Relaxed structures: Zn2SeCl2

In Zn2SeCl2, a fraction x of the Se atoms was replaced by Te. Every composition used one cell of 10 atoms with 2 of these sites, and the atoms and the lattice relaxed.

Zn2SeCl2 (C2/m), relaxed in r2SCAN+D3(BJ):
{"group": "C2/m", "cell": {"a": 6.304, "b": 3.637, "c": 8.804, "beta": 90.02}, "sites": [["Cl", "4i", 0.1668, 0.5, 0.6726], ["Se", "2a", 0, 0, 0], ["Zn", "4i", 0.1669, 0.5, 0.1765]]}

Zn2SeCl2 (started in C2/m), relaxed in rVV10 (doubtful: it relaxed to a cell whose proportions differ from the given one's by over 8%):
{"group": "P-3m1", "cell": {"a": 3.719, "c": 8.822}, "sites": [["Cl", "2d", "1/3", "2/3", 0.6668], ["Se", "1a", 0, 0, 0], ["Zn", "2d", "1/3", "2/3", 0.1805]]}

Zn2SeCl2 (started in C2/m), relaxed in r2SCAN+rVV10:
{"group": "P-3m1", "cell": {"a": 3.64, "c": 8.798}, "sites": [["Cl", "2d", "1/3", "2/3", 0.3278], ["Se", "1a", 0, 0, 0], ["Zn", "2d", "1/3", "2/3", 0.8233]]}

Zn2SeCl2 (started in C2/m), relaxed in HSE06+D3(BJ):
{"group": "P-3m1", "cell": {"a": 3.625, "c": 8.72}, "sites": [["Cl", "2d", "1/3", "2/3", 0.6703], ["Se", "1a", 0, 0, 0], ["Zn", "2d", "1/3", "2/3", 0.178]]}

Zn4TeSeCl4 (C2/m), unstable to distortion according to a learned potential, relaxed in rVV10 (doubtful: the cells may differ in a second way, such as a distortion that only some of them made, so their differences needn't come from the stated change):
{"group": "C2/m", "cell": {"a": 18.61, "b": 3.646, "c": 7.16, "beta": 106.63}, "sites": [["Cl", "4i", 0.1702, 0.5, 0.3673], ["Cl", "4i", 0.1709, 0, 0.8316], ["Se", "2d", 0, 0.5, 0.5], ["Te", "2a", 0, 0, 0], ["Zn", "4i", 0.0905, 0.5, 0.858], ["Zn", "4i", 0.0915, 0, 0.3956]]}

Zn4TeSeCl4 (C2/m), unstable to distortion according to a learned potential, relaxed in r2SCAN+rVV10:
{"group": "C2/m", "cell": {"a": 18.616, "b": 3.606, "c": 6.893, "beta": 107.28}, "sites": [["Cl", "4i", 0.1661, 0, 0.8246], ["Cl", "4i", 0.1673, 0.5, 0.3636], ["Se", "2d", 0, 0.5, 0.5], ["Te", "2a", 0, 0, 0], ["Zn", "4i", 0.0877, 0.5, 0.8645], ["Zn", "4i", 0.0916, 0, 0.4069]]}

Zn4TeSeCl4 (C2/m), unstable to distortion according to a learned potential, relaxed in HSE06+D3(BJ) (doubtful: it relaxed to a cell whose proportions differ from the given one's by over 8%):
{"group": "C2/m", "cell": {"a": 18.702, "b": 3.708, "c": 6.42, "beta": 109.99}, "sites": [["Cl", "4i", 0.166, 0.5, 0.3377], ["Cl", "4i", 0.1672, 0, 0.8292], ["Se", "2d", 0, 0.5, 0.5], ["Te", "2a", 0, 0, 0], ["Zn", "4i", 0.0908, 0, 0.4316], ["Zn", "4i", 0.0949, 0.5, 0.9203]]}

Zn2TeCl2 (C2/m), relaxed in r2SCAN+D3(BJ) (doubtful: the cells may differ in a second way, such as a distortion that only some of them made, so their differences needn't come from the stated change):
{"group": "C2/m", "cell": {"a": 7.3, "b": 3.628, "c": 9.066, "beta": 97.15}, "sites": [["Cl", "4i", 0.1829, 0.5, 0.661], ["Te", "2a", 0, 0, 0], ["Zn", "4i", 0.226, 0.5, 0.1826]]}

Zn2TeCl2 (C2/m), relaxed in rVV10 (doubtful: the cells may differ in a second way, such as a distortion that only some of them made, so their differences needn't come from the stated change):
{"group": "C2/m", "cell": {"a": 7.502, "b": 3.681, "c": 9.077, "beta": 97.7}, "sites": [["Cl", "4i", 0.1805, 0.5, 0.6533], ["Te", "2a", 0, 0, 0], ["Zn", "4i", 0.2288, 0.5, 0.1872]]}

Zn2TeCl2 (C2/m), relaxed in HSE06+D3(BJ):
{"group": "C2/m", "cell": {"a": 7.18, "b": 3.635, "c": 8.983, "beta": 96.93}, "sites": [["Cl", "4i", 0.1805, 0.5, 0.659], ["Te", "2a", 0, 0, 0], ["Zn", "4i", 0.2236, 0.5, 0.1849]]}
